Relaxed structures from a DFT study of C on O's site in HfO2 (P21/c)

They can include metastable forms and reference structures, such as a clean host or a free molecule. Learned potentials proposed many of the starting structures, and made any amorphous part.

A periodic cell (CHf48O95, charge +3, net moment 1 μB), relaxed in HSE06:
144
Lattice="-4.2463 10.3485 -5.2284 4.2463 10.3485 5.2284 11.134 -5.1742 -5.2284" pbc="T T T"
Hf 7.778 7.537 -8.932
O 6.192 6.447 -7.955
O 6.668 3.958 -7.752
O 6.699 9.092 -7.723
O 8.569 6.771 -7.052
O 3.384 6.911 -7.041
Hf 5.091 2.813 -6.756
Hf -0.016 7.971 -6.751
Hf 5.104 7.989 -6.77
O 8.404 2.28 -6.439
Hf 2.203 5.389 -6.332
Hf 7.248 5.415 -6.334
Hf 7.375 10.522 -6.296
Hf 2.234 10.576 -6.336
Hf 7.283 0.148 -6.222
O 9.106 -0.71 -6.114
O 3.911 4.308 -6.052
O 3.961 9.523 -6.069
O -1.226 9.428 -5.98
O 9.08 9.459 -6.012
C 8.577 3.457 -5.715
O 10.878 6.486 -5.351
O 10.893 -3.85 -5.338
O 5.709 1.32 -5.323
O 10.934 1.339 -5.329
O 0.639 6.516 -5.336
O 5.778 6.509 -5.346
O 0.653 11.676 -5.344
O 5.806 11.663 -5.302
O 10.894 11.698 -5.323
O 6.147 3.827 -5.121
O 1.142 9.039 -5.142
O 6.249 9.013 -5.11
O 8.118 5.966 -4.474
O 2.995 11.261 -4.474
O 2.957 6.049 -4.445
O -2.158 11.236 -4.449
O 8.12 11.209 -4.412
O 7.956 0.715 -4.314
O 8.636 3.301 -4.348
Hf 9.902 5.097 -4.153
Hf -0.439 10.161 -4.16
Hf 9.773 15.329 -4.155
Hf 9.781 -0.204 -4.128
Hf 4.643 4.951 -4.135
Hf 4.684 10.126 -4.131
Hf 9.836 10.138 -4.124
Hf 6.769 2.309 -3.744
Hf 12.018 2.354 -3.697
Hf 6.905 7.538 -3.701
Hf 1.82 7.555 -3.745
Hf 12.071 7.589 -3.678
Hf 1.795 12.737 -3.715
Hf 6.924 12.707 -3.672
Hf 12.01 12.834 -3.729
O 8.657 -1.77 -3.467
O 3.485 3.461 -3.401
O 3.516 8.627 -3.434
O 8.634 8.609 -3.436
O -1.649 13.81 -3.391
O 3.504 13.831 -3.424
O 8.643 13.782 -3.423
O -1.639 8.691 -3.264
O 5.3 1.23 -2.713
O 10.415 1.26 -2.717
O 0.204 6.448 -2.724
O 5.33 6.408 -2.728
O 10.493 6.43 -2.731
O 0.226 11.619 -2.731
O 5.335 11.59 -2.713
O 10.649 11.622 -2.665
O 5.32 16.769 -2.735
O 10.724 3.902 -2.556
O 5.803 -1.262 -2.515
O 0.689 3.935 -2.501
O 5.828 3.885 -2.52
O 0.765 9.129 -2.541
O 5.822 9.062 -2.501
O 10.916 9.092 -2.481
O 0.682 14.284 -2.491
O 5.82 14.26 -2.508
O 7.671 1.811 -1.904
O 7.66 6.848 -1.859
O 2.522 1.698 -1.822
O 12.731 1.724 -1.818
O 2.499 6.894 -1.819
O 12.754 6.938 -1.765
O 7.666 12.03 -1.812
O 2.544 12.086 -1.831
O 2.51 17.22 -1.805
Hf -0.627 7.959 -1.57
Hf -0.881 2.819 -1.517
Hf 4.227 2.794 -1.519
Hf 4.242 7.957 -1.521
Hf 9.332 7.972 -1.535
Hf -0.886 13.148 -1.548
Hf 4.251 13.173 -1.525
Hf 9.415 2.71 -1.407
Hf 1.334 0.223 -1.095
Hf 1.367 5.359 -1.068
Hf 6.467 5.365 -1.097
Hf 11.577 5.395 -1.074
Hf 1.402 10.605 -1.106
Hf 6.439 10.55 -1.079
Hf 1.328 15.748 -1.061
O 8.219 4.289 -0.886
O 3.054 4.282 -0.775
O 13.282 4.306 -0.813
O 8.156 9.443 -0.786
O 3.064 9.477 -0.804
O 3.039 14.663 -0.77
O 4.885 6.491 -0.111
O 10.013 6.513 -0.124
O 4.878 11.685 -0.108
O 0.21 9.065 0.046
O 0.218 3.833 0.116
O 5.374 3.842 0.109
O 10.509 3.825 0.119
O 5.356 9.008 0.119
O 10.488 9.024 0.092
O 0.253 14.187 0.128
O 5.366 14.201 0.108
O 0.225 19.368 0.106
O 2.08 6.046 0.82
O 7.214 6.05 0.769
O 12.291 6.018 0.807
O 2.064 11.236 0.801
O 7.184 11.216 0.803
O 2.071 16.454 0.916
Hf 3.805 4.959 1.104
Hf 8.925 4.969 1.07
Hf 3.795 10.138 1.094
Hf 8.868 10.108 1.099
Hf 3.798 15.319 1.085
Hf 6.01 7.529 1.53
Hf 11.139 7.549 1.536
Hf 6.009 12.724 1.525
O 7.71 8.63 1.838
O 2.553 8.665 1.819
O 2.632 13.813 1.823
O 4.43 6.439 2.513
O 4.434 11.624 2.511
O 4.897 9.097 2.724
Hf 3.335 7.976 3.687

A periodic cell (CHf48O95, charge +1, net moment 1 μB), relaxed in HSE06:
144
Lattice="-4.2463 10.3485 -5.2284 4.2463 10.3485 5.2284 11.134 -5.1742 -5.2284" pbc="T T T"
Hf 7.731 7.593 -8.959
O 6.265 6.4 -7.965
O 6.626 3.848 -7.771
O 6.702 9.081 -7.723
O 8.524 1.684 -7.065
O 3.43 6.86 -7.056
Hf 5.059 2.753 -6.764
Hf -0.013 7.992 -6.746
Hf 5.124 7.974 -6.744
Hf 7.175 5.244 -6.364
Hf 7.333 0.204 -6.317
Hf 2.216 5.391 -6.32
Hf 2.209 10.564 -6.315
Hf 7.359 10.581 -6.317
C 8.489 6.923 -6.198
O 9.136 9.599 -6.054
O 9.053 -0.881 -6.013
O 3.929 4.283 -6.015
O 8.999 4.254 -6.01
O -1.209 9.474 -5.987
O 3.92 9.455 -6.025
O 5.759 11.693 -5.351
O 10.892 -3.833 -5.342
O 5.76 1.319 -5.344
O 10.902 1.327 -5.348
O 0.649 6.51 -5.348
O 5.756 6.476 -5.302
O 10.99 6.501 -5.325
O 0.634 11.675 -5.331
O 10.916 11.696 -5.337
O 6.217 3.829 -5.079
O 1.117 9.027 -5.106
O 6.234 9.037 -5.127
O 8.321 6.394 -4.85
O 8.094 0.908 -4.442
O 2.948 6.057 -4.43
O 2.961 11.242 -4.446
O 8.071 11.239 -4.434
O -2.205 11.228 -4.334
Hf 9.856 4.941 -4.185
Hf 9.773 15.285 -4.169
Hf 9.785 -0.199 -4.14
Hf 4.636 4.955 -4.114
Hf 4.654 10.145 -4.149
Hf -0.46 10.15 -4.114
Hf 9.79 10.156 -4.141
Hf 6.89 2.368 -3.687
Hf 12.038 2.365 -3.699
Hf 12.055 7.538 -3.694
Hf 1.765 7.556 -3.702
Hf 6.862 7.605 -3.712
Hf 1.778 12.736 -3.7
Hf 6.867 12.72 -3.716
Hf 12.029 12.706 -3.712
O 8.63 -1.71 -3.397
O 3.462 3.469 -3.38
O 8.55 3.592 -3.394
O -1.652 8.646 -3.399
O 3.486 8.645 -3.401
O 8.582 8.687 -3.407
O 3.489 13.833 -3.4
O 8.574 13.813 -3.415
O -1.666 13.742 -3.308
O 10.461 6.418 -2.756
O 5.327 1.253 -2.723
O 10.45 1.26 -2.735
O 0.206 6.437 -2.732
O 5.327 6.439 -2.721
O 0.204 11.629 -2.707
O 5.315 11.589 -2.727
O 10.447 11.589 -2.726
O 5.341 16.786 -2.732
O 5.808 -1.259 -2.495
O 0.68 3.921 -2.487
O 5.781 3.916 -2.487
O 10.924 3.915 -2.524
O 0.67 9.1 -2.494
O 5.822 9.065 -2.515
O 10.922 9.073 -2.496
O 0.733 14.316 -2.531
O 5.807 14.264 -2.5
O 7.72 6.749 -1.996
O 2.514 1.691 -1.798
O 7.659 1.7 -1.839
O 12.754 1.747 -1.814
O 2.522 6.869 -1.811
O 12.774 6.88 -1.82
O 7.629 12.022 -1.835
O 2.532 12.06 -1.824
O 2.536 17.225 -1.836
Hf 9.359 7.963 -1.555
Hf -0.898 2.803 -1.533
Hf 4.222 2.792 -1.509
Hf 9.353 2.82 -1.534
Hf -0.914 7.969 -1.537
Hf 4.227 7.959 -1.521
Hf 4.241 13.156 -1.521
Hf -0.799 13.199 -1.436
Hf 1.326 0.208 -1.064
Hf 1.335 5.39 -1.085
Hf 6.457 5.379 -1.095
Hf 11.578 5.391 -1.1
Hf 6.451 10.545 -1.079
Hf 1.371 10.568 -1.096
Hf 1.357 15.759 -1.089
O 8.146 4.263 -0.764
O 13.296 4.299 -0.809
O 8.144 9.405 -0.778
O 3.061 9.46 -0.795
O 3.056 14.642 -0.789
O 3.019 4.256 -0.743
O 4.878 6.48 -0.106
O 10.016 6.507 -0.132
O 4.895 11.67 -0.111
O 0.233 3.832 0.125
O 5.356 3.84 0.113
O 10.483 3.855 0.099
O 0.225 9.02 0.114
O 5.37 9.002 0.107
O 10.492 9.018 0.117
O 0.267 14.205 0.132
O 5.372 14.186 0.12
O 0.23 19.372 0.109
O 7.238 6.112 0.739
O 2.065 6.019 0.825
O 12.333 6.061 0.781
O 2.117 11.224 0.802
O 7.217 11.236 0.782
O 2.102 16.413 0.786
Hf 3.782 4.934 1.114
Hf 8.918 4.967 1.083
Hf 3.806 10.13 1.093
Hf 8.917 10.12 1.088
Hf 3.806 15.31 1.087
Hf 6.02 7.546 1.526
Hf 11.152 7.547 1.525
Hf 6.014 12.709 1.537
O 2.616 8.631 1.806
O 7.719 8.666 1.848
O 2.616 13.823 1.825
O 4.442 6.447 2.501
O 4.449 11.605 2.508
O 4.931 9.101 2.735
Hf 3.36 7.975 3.694

A periodic cell (CHf48O95, charge -2), relaxed in HSE06:
144
Lattice="-4.2463 10.3485 -5.2284 4.2463 10.3485 5.2284 11.134 -5.1742 -5.2284" pbc="T T T"
Hf 7.782 7.534 -8.931
O 6.17 6.553 -7.982
C 6.696 3.931 -7.766
O 6.688 9.125 -7.732
O 8.58 1.649 -7.059
O 8.535 6.874 -7.068
O 3.388 6.896 -7.033
Hf 5.163 2.855 -6.798
Hf -0.009 7.976 -6.76
Hf 5.125 7.974 -6.757
Hf 7.31 5.355 -6.356
Hf 7.343 0.221 -6.325
Hf 2.22 5.383 -6.31
Hf 2.214 10.565 -6.313
Hf 7.344 10.57 -6.318
O 9.05 -0.907 -6.008
O 3.898 4.288 -5.99
O 9.089 4.301 -6.012
O -1.176 9.485 -6.046
O 3.923 9.479 -6.019
O 9.048 9.459 -6.028
O 10.922 -3.842 -5.352
O 5.762 11.67 -5.351
O 5.791 1.33 -5.333
O 10.904 1.332 -5.343
O 0.637 6.507 -5.346
O 5.749 6.508 -5.335
O 10.9 6.505 -5.337
O 0.648 11.684 -5.342
O 10.868 11.68 -5.342
O 1.125 9.016 -5.113
O 6.248 9.014 -5.117
O 6.227 3.857 -5.043
O -2.146 11.233 -4.453
O 8.1 0.895 -4.439
O 2.947 6.058 -4.424
O 8.096 6.053 -4.387
O 2.951 11.224 -4.423
O 8.088 11.226 -4.445
Hf 9.799 -0.214 -4.138
Hf 4.669 4.958 -4.138
Hf 9.791 4.959 -4.139
Hf -0.456 10.124 -4.145
Hf 4.673 10.131 -4.145
Hf 9.808 10.131 -4.136
Hf 9.853 15.278 -4.098
Hf 6.893 2.372 -3.706
Hf 12.026 2.377 -3.702
Hf 1.768 7.545 -3.699
Hf 6.908 7.533 -3.709
Hf 12.026 7.537 -3.693
Hf 1.766 12.72 -3.693
Hf 6.901 12.713 -3.692
Hf 11.969 12.804 -3.659
O 8.59 -1.671 -3.392
O 3.477 3.476 -3.392
O 8.613 3.463 -3.403
O -1.581 8.6 -3.441
O 3.49 8.636 -3.412
O 8.616 8.64 -3.404
O -1.638 13.823 -3.409
O 3.477 13.81 -3.415
O 8.494 13.872 -3.411
O 5.323 1.263 -2.728
O 10.449 1.272 -2.733
O 0.222 6.418 -2.728
O 5.33 6.433 -2.723
O 10.463 6.424 -2.719
O 10.443 11.527 -2.712
O 0.199 11.597 -2.728
O 5.29 11.601 -2.73
O 5.326 16.782 -2.732
O 5.796 -1.243 -2.497
O 0.678 3.91 -2.487
O 5.793 3.918 -2.47
O 10.933 3.913 -2.493
O 0.696 9.09 -2.492
O 5.808 9.097 -2.508
O 10.949 9.055 -2.49
O 0.672 14.265 -2.489
O 5.775 14.27 -2.492
O 7.629 12.024 -1.853
O 2.523 1.712 -1.827
O 7.641 1.709 -1.813
O 12.776 1.698 -1.831
O 2.527 6.881 -1.813
O 7.634 6.892 -1.801
O 12.791 6.857 -1.822
O 2.508 12.059 -1.811
O 2.517 17.241 -1.819
Hf -0.889 2.796 -1.519
Hf 4.229 2.804 -1.52
Hf 9.359 2.804 -1.527
Hf -0.905 7.975 -1.534
Hf 4.241 7.978 -1.533
Hf 9.365 7.97 -1.523
Hf -0.906 13.145 -1.527
Hf 4.229 13.147 -1.527
Hf 1.333 0.206 -1.1
Hf 1.333 5.389 -1.085
Hf 6.456 5.391 -1.083
Hf 11.606 5.379 -1.059
Hf 1.327 10.558 -1.082
Hf 6.472 10.573 -1.102
Hf 1.333 15.751 -1.059
O 3.047 4.296 -0.787
O 8.16 4.294 -0.796
O 13.285 4.256 -0.786
O 3.054 9.473 -0.806
O 8.179 9.467 -0.795
O 3.045 14.639 -0.808
O 4.886 6.505 -0.113
O 9.998 6.499 -0.114
O 4.892 11.677 -0.117
O 0.271 19.362 0.001
O 0.241 3.849 0.12
O 5.358 3.846 0.131
O 10.462 3.839 0.11
O 0.259 9.018 0.122
O 5.366 9.008 0.099
O 10.49 9.012 0.116
O 0.233 14.185 0.122
O 5.354 14.189 0.119
O 7.199 6.044 0.804
O 2.083 6.058 0.796
O 12.318 6.071 0.801
O 2.085 11.223 0.794
O 7.208 11.232 0.791
O 2.073 16.363 0.788
Hf 3.793 4.961 1.099
Hf 8.918 4.957 1.089
Hf 3.801 10.131 1.074
Hf 8.928 10.142 1.077
Hf 3.768 15.316 1.084
Hf 6.022 7.55 1.523
Hf 11.155 7.54 1.529
Hf 6.02 12.726 1.526
O 2.61 8.644 1.81
O 7.741 8.637 1.805
O 2.614 13.797 1.821
O 4.454 6.433 2.498
O 4.454 11.6 2.491
O 4.936 9.096 2.683
Hf 3.36 7.981 3.694

A periodic cell (CHf48O95, charge +3, net moment 1 μB), relaxed in DD-r2SCAN (22% exact exchange):
144
Lattice="-4.2408 10.328 -5.2028 4.2408 10.328 5.2028 11.0645 -5.164 -5.2028" pbc="T T T"
Hf 7.711 7.526 -8.891
O 6.131 6.433 -7.911
O 6.618 3.954 -7.717
O 6.649 9.077 -7.692
O 8.496 6.77 -7.004
O 3.33 6.922 -6.989
Hf 5.046 2.804 -6.725
Hf -0.034 7.953 -6.722
Hf 5.058 7.973 -6.738
O 8.336 2.266 -6.41
Hf 2.172 5.377 -6.304
Hf 7.186 5.402 -6.302
Hf 7.316 10.501 -6.268
Hf 2.203 10.553 -6.308
Hf 7.234 0.154 -6.199
O 9.056 -0.69 -6.101
O 3.938 9.526 -6.058
O 3.89 4.325 -6.046
O -1.226 9.427 -5.969
O 9.029 9.461 -6.003
C 8.519 3.445 -5.687
O 10.817 -3.839 -5.307
O 5.662 1.322 -5.295
O 10.858 1.339 -5.301
O 0.613 6.506 -5.308
O 5.726 6.499 -5.315
O 10.8 6.476 -5.32
O 5.754 11.645 -5.273
O 0.627 11.656 -5.316
O 10.818 11.676 -5.294
O 6.106 3.82 -5.1
O 1.127 9.02 -5.123
O 6.208 8.995 -5.092
O 8.05 5.938 -4.437
O 2.911 6.015 -4.407
O -2.174 11.197 -4.414
O 2.951 11.22 -4.436
O 8.05 11.167 -4.374
O 7.898 0.706 -4.284
O 8.589 3.285 -4.318
Hf 9.722 -0.199 -4.11
Hf 4.608 4.945 -4.115
Hf 9.837 5.087 -4.125
Hf -0.449 10.144 -4.141
Hf 4.649 10.111 -4.112
Hf 9.774 10.123 -4.105
Hf 9.713 15.303 -4.135
Hf 6.724 2.311 -3.725
Hf 11.946 2.355 -3.681
Hf 1.799 7.543 -3.731
Hf 6.859 7.529 -3.684
Hf 11.997 7.578 -3.662
Hf 1.772 12.716 -3.698
Hf 6.876 12.687 -3.657
Hf 11.937 12.809 -3.711
O 8.617 -1.782 -3.47
O 3.471 3.434 -3.406
O 3.502 8.591 -3.437
O 8.597 8.573 -3.438
O 8.607 13.733 -3.428
O -1.638 13.764 -3.393
O 3.49 13.784 -3.427
O -1.637 8.664 -3.258
O 5.261 1.229 -2.697
O 10.349 1.258 -2.702
O 0.192 6.431 -2.711
O 5.289 6.395 -2.712
O 10.425 6.418 -2.711
O 0.209 11.593 -2.714
O 5.292 11.567 -2.697
O 10.573 11.602 -2.651
O 5.28 16.736 -2.72
O 5.773 -1.255 -2.51
O 0.682 3.929 -2.495
O 5.795 3.881 -2.513
O 10.677 3.895 -2.547
O 5.791 9.049 -2.495
O 0.756 9.111 -2.534
O 10.862 9.081 -2.476
O 5.788 14.235 -2.503
O 0.677 14.257 -2.485
O 7.617 1.819 -1.883
O 2.489 1.715 -1.798
O 12.646 1.744 -1.792
O 2.465 6.903 -1.793
O 7.601 6.858 -1.833
O 7.604 12.031 -1.786
O 2.508 12.084 -1.804
O 2.478 17.205 -1.783
O 12.67 6.945 -1.739
Hf -0.629 7.938 -1.565
Hf -0.882 2.811 -1.51
Hf 4.202 2.787 -1.513
Hf 4.216 7.939 -1.514
Hf 9.285 7.957 -1.527
Hf -0.886 13.121 -1.54
Hf 4.226 13.144 -1.52
Hf 9.364 2.706 -1.404
Hf 1.321 0.221 -1.092
Hf 1.354 5.347 -1.066
Hf 6.429 5.354 -1.095
Hf 11.515 5.381 -1.071
Hf 6.401 10.528 -1.076
Hf 1.387 10.581 -1.102
Hf 1.316 15.715 -1.059
O 8.187 4.3 -0.903
O 3.05 4.296 -0.792
O 13.229 4.32 -0.828
O 8.128 9.449 -0.804
O 3.059 9.48 -0.82
O 3.033 14.653 -0.784
O 4.854 6.482 -0.107
O 9.957 6.504 -0.12
O 4.845 11.666 -0.104
O 0.208 9.048 0.042
O 0.223 3.825 0.109
O 5.352 3.834 0.103
O 10.463 3.818 0.111
O 5.335 8.989 0.112
O 10.443 9.007 0.086
O 0.256 14.158 0.12
O 5.346 14.172 0.1
O 0.229 19.329 0.1
O 2.057 6.015 0.832
O 7.167 6.019 0.779
O 12.217 5.986 0.822
O 2.039 11.194 0.814
O 7.135 11.175 0.815
O 2.052 16.406 0.925
Hf 3.789 4.953 1.097
Hf 8.886 4.965 1.064
Hf 3.78 10.122 1.088
Hf 8.83 10.093 1.091
Hf 3.783 15.291 1.078
Hf 5.982 7.519 1.521
Hf 11.087 7.54 1.524
Hf 5.981 12.702 1.516
O 2.561 8.628 1.79
O 7.692 8.594 1.808
O 2.636 13.767 1.795
O 4.409 6.424 2.504
O 4.41 11.599 2.502
O 4.887 9.08 2.704
Hf 3.329 7.958 3.67

A periodic cell (CHf48O95, charge +1, net moment 1 μB), relaxed in DD-r2SCAN (22% exact exchange):
144
Lattice="-4.2408 10.328 -5.2028 4.2408 10.328 5.2028 11.0645 -5.164 -5.2028" pbc="T T T"
Hf 7.665 7.581 -8.922
O 6.209 6.391 -7.921
O 6.58 3.846 -7.738
O 6.657 9.065 -7.689
O 8.448 1.704 -7.012
O 3.38 6.867 -7.004
Hf 5.02 2.747 -6.731
Hf -0.03 7.974 -6.713
Hf 5.084 7.956 -6.71
Hf 7.278 0.204 -6.288
Hf 7.129 5.235 -6.333
Hf 2.186 5.379 -6.29
Hf 2.18 10.541 -6.284
Hf 7.307 10.557 -6.288
C 8.412 6.935 -6.136
O 9.006 -0.857 -6.003
O 3.908 4.295 -6.003
O 8.955 4.27 -6.004
O -1.206 9.477 -5.976
O 3.898 9.456 -6.012
O 9.093 9.605 -6.047
O 10.818 -3.822 -5.313
O 5.711 1.321 -5.313
O 10.828 1.328 -5.317
O 0.625 6.5 -5.317
O 5.707 6.465 -5.273
O 10.916 6.49 -5.296
O 0.611 11.655 -5.299
O 5.71 11.673 -5.32
O 10.842 11.678 -5.305
O 6.18 3.822 -5.06
O 1.104 9.008 -5.086
O 6.196 9.019 -5.105
O 8.255 6.36 -4.799
O 8.029 0.89 -4.403
O 2.908 6.026 -4.39
O 2.921 11.201 -4.405
O 8.007 11.198 -4.396
O -2.22 11.187 -4.297
Hf 9.801 4.936 -4.164
Hf 9.728 -0.194 -4.12
Hf 4.605 4.95 -4.094
Hf -0.467 10.135 -4.095
Hf 4.623 10.128 -4.128
Hf 9.734 10.14 -4.122
Hf 9.717 15.26 -4.148
Hf 6.843 2.368 -3.669
Hf 11.968 2.365 -3.682
Hf 1.746 7.545 -3.684
Hf 11.985 7.528 -3.677
Hf 6.82 7.591 -3.696
Hf 1.758 12.714 -3.682
Hf 6.824 12.698 -3.699
Hf 11.96 12.686 -3.694
O 8.595 -1.725 -3.399
O 3.451 3.444 -3.381
O 8.509 3.572 -3.393
O -1.635 8.608 -3.404
O 3.474 8.609 -3.402
O 8.545 8.656 -3.406
O 3.476 13.788 -3.399
O 8.538 13.767 -3.417
O -1.658 13.698 -3.303
O 5.287 1.25 -2.704
O 10.385 1.257 -2.718
O 0.192 6.424 -2.713
O 5.289 6.425 -2.704
O 10.397 6.405 -2.738
O 0.188 11.605 -2.688
O 5.276 11.567 -2.709
O 10.383 11.566 -2.708
O 5.301 16.753 -2.713
O 5.781 -1.253 -2.488
O 0.677 3.917 -2.481
O 5.753 3.911 -2.478
O 10.87 3.911 -2.517
O 0.669 9.086 -2.488
O 5.792 9.053 -2.505
O 10.871 9.059 -2.49
O 5.779 14.24 -2.493
O 0.726 14.29 -2.52
O 7.666 6.753 -1.967
O 2.483 1.71 -1.772
O 7.604 1.715 -1.814
O 12.67 1.769 -1.786
O 2.491 6.877 -1.783
O 12.692 6.89 -1.792
O 7.574 12.02 -1.809
O 2.5 12.059 -1.795
O 2.504 17.213 -1.806
Hf -0.896 2.796 -1.527
Hf 4.199 2.785 -1.502
Hf 9.306 2.812 -1.525
Hf 4.205 7.942 -1.512
Hf 9.313 7.947 -1.547
Hf -0.908 7.951 -1.531
Hf 4.219 13.128 -1.513
Hf -0.798 13.169 -1.429
Hf 1.316 0.205 -1.061
Hf 1.325 5.378 -1.08
Hf 6.421 5.367 -1.087
Hf 11.519 5.379 -1.095
Hf 1.361 10.544 -1.091
Hf 6.415 10.523 -1.075
Hf 1.345 15.725 -1.083
O 3.015 4.268 -0.755
O 8.117 4.271 -0.774
O 13.246 4.315 -0.824
O 8.115 9.405 -0.789
O 3.061 9.465 -0.81
O 3.054 14.635 -0.803
O 4.847 6.47 -0.1
O 9.962 6.498 -0.126
O 4.865 11.65 -0.106
O 0.238 3.825 0.115
O 5.336 3.831 0.11
O 10.441 3.847 0.094
O 0.232 9.001 0.107
O 5.352 8.982 0.104
O 10.449 9 0.111
O 0.273 14.174 0.126
O 5.355 14.157 0.113
O 0.237 19.333 0.105
O 2.042 5.987 0.84
O 12.263 6.03 0.795
O 7.192 6.081 0.756
O 2.093 11.179 0.819
O 7.17 11.196 0.796
O 2.079 16.358 0.802
Hf 3.767 4.929 1.112
Hf 8.881 4.961 1.079
Hf 3.794 10.114 1.089
Hf 8.878 10.104 1.084
Hf 3.794 15.284 1.081
Hf 5.993 7.535 1.52
Hf 11.101 7.537 1.517
Hf 5.989 12.689 1.529
O 2.626 8.592 1.777
O 7.7 8.63 1.824
O 2.626 13.775 1.795
O 4.422 6.432 2.495
O 4.429 11.581 2.5
O 4.921 9.086 2.717
Hf 3.355 7.957 3.677

A periodic cell (CHf48O95, charge -2), relaxed in DD-r2SCAN (22% exact exchange):
144
Lattice="-4.2408 10.328 -5.2028 4.2408 10.328 5.2028 11.0645 -5.164 -5.2028" pbc="T T T"
Hf 7.718 7.524 -8.888
O 6.114 6.539 -7.939
C 6.647 3.927 -7.73
O 6.642 9.108 -7.699
O 8.51 1.661 -7.009
O 3.339 6.9 -6.981
O 8.462 6.88 -7.017
Hf 5.121 2.848 -6.763
Hf -0.026 7.958 -6.726
Hf 5.082 7.957 -6.723
Hf 7.288 0.218 -6.295
Hf 7.256 5.342 -6.324
Hf 2.189 5.37 -6.278
Hf 2.185 10.542 -6.283
Hf 7.29 10.547 -6.288
O 9.003 -0.887 -5.995
O 3.871 4.295 -5.974
O 9.042 4.311 -5.997
O -1.172 9.487 -6.035
O 3.901 9.481 -6.006
O 9.002 9.461 -6.016
O 10.849 -3.832 -5.322
O 5.743 1.331 -5.303
O 10.83 1.332 -5.312
O 0.613 6.497 -5.314
O 5.7 6.497 -5.304
O 10.826 6.495 -5.306
O 0.624 11.664 -5.31
O 5.713 11.65 -5.319
O 10.795 11.661 -5.312
O 1.112 8.997 -5.093
O 6.21 8.995 -5.097
O 6.188 3.849 -5.022
O 8.036 0.876 -4.401
O 2.906 6.027 -4.384
O -2.159 11.195 -4.416
O 2.91 11.182 -4.383
O 8.023 11.185 -4.406
O 8.03 6.021 -4.345
Hf 9.742 -0.21 -4.117
Hf 4.637 4.951 -4.117
Hf 9.734 4.953 -4.117
Hf -0.462 10.109 -4.124
Hf 4.64 10.115 -4.124
Hf 9.751 10.116 -4.115
Hf 9.796 15.253 -4.079
Hf 6.848 2.372 -3.687
Hf 11.956 2.376 -3.684
Hf 1.749 7.534 -3.681
Hf 6.862 7.522 -3.691
Hf 11.957 7.526 -3.676
Hf 1.747 12.699 -3.675
Hf 6.854 12.691 -3.674
Hf 11.904 12.78 -3.646
O 8.552 -1.684 -3.39
O 8.576 3.437 -3.403
O 3.465 3.451 -3.39
O -1.568 8.565 -3.442
O 3.478 8.6 -3.413
O 8.579 8.605 -3.404
O -1.623 13.777 -3.41
O 3.466 13.763 -3.417
O 8.457 13.827 -3.414
O 5.284 1.259 -2.709
O 10.385 1.267 -2.714
O 0.209 6.405 -2.709
O 5.291 6.419 -2.705
O 10.399 6.41 -2.7
O 10.38 11.506 -2.694
O 0.186 11.573 -2.709
O 5.25 11.576 -2.712
O 5.287 16.748 -2.713
O 5.768 -1.238 -2.49
O 0.675 3.905 -2.48
O 5.765 3.913 -2.463
O 10.88 3.909 -2.486
O 10.895 9.041 -2.483
O 0.692 9.076 -2.486
O 5.78 9.081 -2.501
O 0.671 14.24 -2.482
O 5.747 14.244 -2.485
O 2.492 1.73 -1.8
O 7.585 1.726 -1.785
O 12.697 1.715 -1.805
O 2.497 6.889 -1.786
O 7.579 6.9 -1.773
O 12.711 6.864 -1.797
O 7.574 12.021 -1.827
O 2.477 12.057 -1.784
O 2.487 17.228 -1.792
Hf -0.885 2.787 -1.512
Hf 4.207 2.796 -1.511
Hf 9.311 2.797 -1.518
Hf -0.901 7.957 -1.526
Hf 4.219 7.96 -1.525
Hf 9.317 7.952 -1.515
Hf -0.903 13.117 -1.519
Hf 4.207 13.119 -1.518
Hf 1.325 0.204 -1.096
Hf 1.324 5.377 -1.08
Hf 6.422 5.378 -1.078
Hf 11.545 5.367 -1.055
Hf 1.318 10.535 -1.078
Hf 6.437 10.55 -1.097
Hf 1.323 15.717 -1.056
O 3.046 4.309 -0.8
O 8.134 4.307 -0.81
O 13.234 4.269 -0.802
O 3.053 9.476 -0.821
O 8.152 9.469 -0.808
O 3.045 14.633 -0.823
O 4.857 6.495 -0.108
O 9.944 6.49 -0.108
O 4.863 11.657 -0.112
O 0.278 19.321 -0.002
O 0.248 3.84 0.114
O 5.34 3.838 0.125
O 10.418 3.831 0.105
O 0.266 8.999 0.116
O 5.349 8.99 0.093
O 10.447 8.993 0.111
O 0.24 14.156 0.115
O 5.335 14.16 0.114
O 2.062 6.027 0.81
O 7.153 6.013 0.818
O 12.249 6.042 0.814
O 2.065 11.182 0.807
O 7.163 11.191 0.805
O 2.051 16.31 0.803
Hf 3.781 4.955 1.094
Hf 8.881 4.951 1.085
Hf 3.789 10.115 1.069
Hf 8.891 10.127 1.072
Hf 3.756 15.29 1.08
Hf 5.998 7.539 1.515
Hf 11.104 7.529 1.521
Hf 5.995 12.705 1.518
O 2.619 8.607 1.782
O 7.724 8.601 1.779
O 2.623 13.75 1.793
O 4.435 6.419 2.491
O 4.435 11.576 2.483
O 4.928 9.081 2.665
Hf 3.358 7.963 3.676
